Relaxed point defects in TaNb4C4 (I4/m)

Each is one defect in a periodic cell, named by the atoms that it adds and removes. Nearby atoms may have rearranged, and its site needn't be the most stable one. Unless it was free, the lattice is the bulk crystal's, which may come from another functional.

O in place of one C atom (C31Nb32OTa8), relaxed in r2SCAN:
72
Lattice="-6.9982 6.9982 0 6.9982 0 9.0308 13.9963 13.9963 18.0616" pbc="T T T"
C -1.389 4.19 2.26
Nb -4.834 7.755 2.266
Nb 1.342 2.747 4.516
C 0.685 4.907 4.517
C -2.087 6.319 4.512
Nb -2.74 8.339 4.521
C 4.185 1.408 6.765
Ta 3.522 3.508 6.804
Nb 0.755 4.833 6.756
C 2.82 5.593 6.765
Nb 2.164 7.755 6.765
Nb -0.741 9.164 6.778
C -1.389 11.188 6.77
C 6.322 2.085 9.031
Nb 5.478 4.188 9.031
Nb 2.736 5.676 9.031
C 4.911 6.318 9.031
Ta 6.989 6.999 9.031
C 2.074 7.704 9.031
Nb 4.263 8.337 9.031
Nb 1.361 9.691 9.031
O 0.637 11.914 9.031
C 8.408 2.828 11.281
Nb 4.854 6.246 11.291
C 4.181 8.41 11.291
Nb 6.241 9.153 11.288
Ta 3.49 10.501 11.285
C 5.589 11.177 11.288
C 2.804 12.585 11.273
Nb 2.154 14.747 11.284
Nb 7.741 4.862 11.367
Nb 9.755 5.661 13.543
Ta 7 7 13.546
C 9.091 7.681 13.543
C 6.321 9.086 13.546
Nb 8.34 9.745 13.545
Nb 5.639 11.246 13.545
C 7.683 11.905 13.544
C 4.911 13.317 13.549
Nb 4.258 15.337 13.541
Nb 7.741 11.86 15.725
Nb 11.852 6.246 15.802
C 11.179 8.41 15.802
C 8.408 9.826 15.811
Ta 10.489 10.501 15.808
C 9.802 12.585 15.82
Nb 9.152 14.747 15.808
Nb 6.241 16.151 15.805
C 5.589 18.175 15.804
C 13.323 9.068 18.062
Nb 12.672 11.223 18.062
Nb 9.843 12.678 18.062
C 11.904 13.304 18.062
Ta 13.969 13.987 18.062
C 9.084 14.668 18.062
Nb 11.244 15.365 18.062
Nb 8.343 16.736 18.062
C 7.681 18.905 18.062
C 15.412 9.816 20.318
Nb 14.751 11.831 20.337
Nb 11.838 13.239 20.314
C 11.183 15.405 20.327
Nb 13.256 16.162 20.315
Ta 10.52 17.505 20.288
C 9.818 19.59 20.327
Nb 16.753 12.659 22.58
Ta 13.998 13.998 22.577
C 16.089 14.679 22.58
C 13.319 16.084 22.577
Nb 12.637 18.244 22.578
Nb 18.836 13.239 24.84
C 15.412 16.815 24.836

F in place of one C atom (C31FNb32Ta8), relaxed in r2SCAN:
72
Lattice="-6.9982 6.9982 0 6.9982 0 9.0308 13.9963 13.9963 18.0616" pbc="T T T"
C -1.371 4.199 2.242
Nb -4.823 7.748 2.276
Nb 1.342 2.739 4.525
C 0.691 4.901 4.525
C -2.083 6.321 4.508
Ta 0 7.004 4.53
Nb -2.734 8.339 4.523
C 4.186 1.402 6.76
Ta 3.522 3.505 6.792
Nb 0.754 4.836 6.753
C 2.824 5.595 6.761
Nb 2.175 7.748 6.755
Nb -0.731 9.178 6.79
C -1.371 11.197 6.789
C 6.334 2.091 9.031
Nb 5.273 4.099 9.031
Nb 2.743 5.677 9.031
C 4.939 6.315 9.031
C 2.076 7.683 9.031
Nb 4.243 8.348 9.031
Nb 1.406 9.612 9.031
F 0.496 11.847 9.031
C 8.409 2.833 11.28
Nb 4.87 6.245 11.277
C 4.185 8.411 11.296
Nb 6.24 9.158 11.3
Ta 3.487 10.509 11.263
C 5.592 11.178 11.29
C 2.803 12.593 11.274
Nb 2.151 14.743 11.279
Nb 7.758 4.867 11.457
C 9.097 7.683 13.545
Nb 8.34 9.737 13.537
Nb 5.631 11.243 13.536
C 7.689 11.899 13.536
Nb 4.264 15.337 13.538
Nb 9.77 5.673 13.551
C 6.321 9.086 13.551
C 4.916 13.319 13.553
Nb 7.758 11.865 15.635
Nb 11.868 6.245 15.816
C 11.183 8.411 15.796
C 8.409 9.831 15.812
Ta 10.485 10.509 15.83
C 9.802 12.593 15.819
Nb 9.149 14.743 15.813
Nb 6.24 16.156 15.793
C 5.592 18.176 15.803
Ta 13.967 7.118 18.062
C 13.326 9.085 18.062
Nb 12.686 11.209 18.062
Nb 9.91 12.686 18.062
C 11.9 13.304 18.062
Ta 13.959 13.976 18.062
C 9.073 14.656 18.062
Nb 11.221 15.381 18.062
Nb 8.366 16.755 18.062
C 7.688 18.908 18.062
C 15.413 9.817 20.321
Nb 14.75 11.835 20.34
Nb 11.846 13.241 20.316
C 11.185 15.398 20.333
Nb 13.265 16.176 20.303
Ta 10.52 17.502 20.301
C 9.822 19.591 20.331
Nb 16.769 12.672 22.573
Ta 13.996 14.002 22.562
C 16.096 14.681 22.578
C 13.319 16.085 22.572
Nb 12.629 18.241 22.587
Nb 18.845 13.241 24.838
C 15.413 16.816 24.833

B in place of one C atom (BC31Nb32Ta8), relaxed in r2SCAN:
72
Lattice="-6.9982 6.9982 0 6.9982 0 9.0308 13.9963 13.9963 18.0616" pbc="T T T"
C -1.411 4.179 2.26
Nb -4.84 7.753 2.261
Nb 1.34 2.737 4.518
C 0.678 4.907 4.518
C -2.09 6.318 4.515
Ta -0.001 6.998 4.517
Nb -2.742 8.338 4.515
C 4.177 1.41 6.772
Ta 3.495 3.496 6.771
Nb 0.755 4.84 6.777
C 2.821 5.585 6.773
Nb 2.159 7.753 6.77
Nb -0.761 9.16 6.774
C -1.411 11.177 6.771
C 6.321 2.083 9.031
Nb 5.631 4.25 9.031
Nb 2.744 5.653 9.031
C 4.903 6.323 9.031
C 2.09 7.665 9.031
Nb 4.249 8.345 9.031
Nb 1.346 9.713 9.031
B 0.682 11.902 9.031
C 8.411 2.816 11.293
Nb 7.765 4.832 11.305
Nb 4.84 6.241 11.287
C 4.177 8.408 11.292
Nb 6.24 9.155 11.293
Ta 3.503 10.496 11.281
C 5.589 11.177 11.289
C 2.824 12.589 11.292
Nb 2.155 14.755 11.288
Nb 9.742 5.659 13.55
C 9.089 7.677 13.548
C 6.319 9.086 13.549
Nb 8.338 9.735 13.543
Nb 5.657 11.254 13.542
C 7.677 11.905 13.543
C 4.908 13.316 13.546
Nb 4.256 15.336 13.547
Nb 11.838 6.241 15.805
C 11.176 8.408 15.801
C 8.411 9.815 15.8
Ta 10.501 10.496 15.811
Nb 7.765 11.83 15.788
C 9.822 12.589 15.8
Nb 9.154 14.755 15.805
Nb 6.24 16.153 15.8
C 5.589 18.175 15.804
Ta 13.982 7.038 18.062
C 13.316 9.096 18.062
Nb 12.653 11.255 18.062
Nb 9.761 12.671 18.062
C 11.915 13.326 18.062
C 9.089 14.683 18.062
Nb 11.255 15.344 18.062
Nb 8.344 16.747 18.062
C 7.676 18.906 18.062
Ta 7.001 20.989 18.062
C 15.405 9.819 20.321
Nb 14.752 11.838 20.316
Nb 11.837 13.242 20.321
C 11.175 15.406 20.32
Nb 13.236 16.158 20.319
Ta 10.493 17.492 20.322
C 9.819 19.582 20.319
Nb 16.741 12.657 22.573
Ta 13.996 13.996 22.576
C 16.087 14.675 22.575
C 13.317 16.084 22.574
Nb 12.655 18.253 22.581
Nb 18.835 13.242 24.833
C 15.405 16.817 24.833

P in place of one C atom (C31Nb32PTa8), relaxed in r2SCAN:
72
Lattice="-6.9982 6.9982 0 6.9982 0 9.0308 13.9963 13.9963 18.0616" pbc="T T T"
C -1.402 4.178 2.278
Nb -4.833 7.749 2.271
Nb 1.347 2.735 4.537
C -2.079 6.318 4.512
Ta 0.005 6.999 4.528
Nb -2.734 8.34 4.515
C 0.687 4.913 4.563
C 4.184 1.407 6.766
Ta 3.51 3.501 6.777
Nb 0.759 4.843 6.773
C 2.827 5.591 6.772
Nb 2.165 7.749 6.762
Nb -0.752 9.151 6.765
C -1.402 11.176 6.756
C 6.307 2.068 9.032
Nb 5.417 4.166 9.032
Nb 2.746 5.653 9.032
C 4.888 6.334 9.032
C 2.096 7.653 9.032
Nb 4.239 8.355 9.032
Nb 1.35 9.638 9.032
P 0.635 11.91 9.032
C 8.42 2.802 11.306
Nb 4.847 6.248 11.292
C 4.183 8.41 11.294
Nb 6.244 9.162 11.294
Ta 3.512 10.497 11.3
C 5.592 11.184 11.287
C 2.832 12.591 11.297
Nb 2.165 14.76 11.291
Nb 7.779 4.817 11.423
C 9.095 7.678 13.546
C 6.324 9.084 13.545
Nb 8.345 9.733 13.527
Nb 5.651 11.25 13.542
C 7.685 11.911 13.501
Nb 4.264 15.338 13.549
Nb 9.761 5.665 13.556
C 4.919 13.316 13.552
Nb 7.779 11.815 15.672
Nb 11.845 6.248 15.803
C 11.181 8.41 15.8
C 8.42 9.8 15.789
Ta 10.511 10.497 15.795
C 9.83 12.591 15.798
Nb 9.163 14.76 15.804
Nb 6.244 16.16 15.801
C 5.592 18.183 15.808
Ta 13.95 7.146 18.063
C 13.299 9.148 18.063
Nb 12.663 11.253 18.063
Nb 9.869 12.721 18.063
C 11.943 13.331 18.063
Ta 13.993 13.982 18.063
C 9.093 14.707 18.063
Nb 11.254 15.363 18.063
Nb 8.354 16.764 18.063
C 7.683 18.909 18.063
C 15.412 9.822 20.319
Nb 14.755 11.841 20.322
Nb 11.854 13.248 20.324
C 11.182 15.404 20.329
Nb 13.244 16.149 20.33
Ta 10.508 17.497 20.318
C 9.825 19.587 20.323
Nb 16.759 12.663 22.57
Ta 14.001 13.997 22.566
C 16.094 14.676 22.58
C 13.322 16.082 22.581
Nb 12.649 18.248 22.584
Nb 18.852 13.248 24.832
C 15.412 16.82 24.837

N in place of one C atom (C31NNb32Ta8), relaxed in r2SCAN:
72
Lattice="-6.9982 6.9982 0 6.9982 0 9.0308 13.9963 13.9963 18.0616" pbc="T T T"
C -1.404 4.183 2.262
Nb -4.836 7.758 2.259
Nb 1.345 2.748 4.515
C 0.686 4.913 4.516
C -2.084 6.32 4.515
Nb -2.739 8.341 4.517
C 4.185 1.413 6.772
Ta 3.511 3.505 6.784
Nb 0.761 4.84 6.767
C 2.822 5.592 6.772
Nb 2.162 7.758 6.774
Nb -0.747 9.158 6.774
C -1.404 11.181 6.771
C 6.319 2.091 9.032
Nb 5.629 4.244 9.032
Nb 2.743 5.665 9.032
C 4.916 6.317 9.032
C 2.086 7.696 9.032
Nb 4.265 8.336 9.032
Nb 1.344 9.745 9.032
N 0.681 11.916 9.032
Ta 0.009 13.975 9.032
C 8.411 2.825 11.285
Nb 7.745 4.853 11.302
Nb 4.847 6.245 11.291
C 4.183 8.411 11.289
Nb 6.244 9.159 11.287
Ta 3.497 10.501 11.291
C 5.591 11.179 11.29
C 2.816 12.585 11.285
Nb 2.162 14.751 11.289
Nb 9.747 5.659 13.543
Ta 7.003 7 13.546
C 9.09 7.681 13.545
C 6.322 9.088 13.545
Nb 8.343 9.746 13.549
Nb 5.656 11.253 13.55
C 7.684 11.911 13.548
C 4.914 13.318 13.549
Nb 4.259 15.339 13.547
Nb 11.845 6.245 15.804
C 11.181 8.411 15.806
C 8.411 9.823 15.81
Ta 10.495 10.501 15.804
Nb 7.745 11.852 15.793
C 9.814 12.585 15.81
Nb 9.16 14.751 15.806
Nb 6.244 16.157 15.807
C 5.591 18.177 15.805
C 13.322 9.077 18.063
Nb 12.664 11.246 18.063
Nb 9.777 12.659 18.063
C 11.906 13.311 18.063
Ta 13.989 13.999 18.063
C 9.09 14.673 18.063
Nb 11.254 15.347 18.063
Nb 8.34 16.734 18.063
C 7.682 18.909 18.063
C 15.413 9.818 20.319
Nb 14.757 11.838 20.328
Nb 11.843 13.241 20.318
C 11.183 15.409 20.323
Nb 13.249 16.156 20.321
Ta 10.509 17.502 20.311
C 9.82 19.589 20.323
Nb 16.746 12.657 22.583
Ta 14.001 13.998 22.58
C 16.088 14.679 22.581
C 13.32 16.086 22.581
Nb 12.654 18.251 22.576
Nb 18.841 13.241 24.839
C 15.413 16.816 24.837
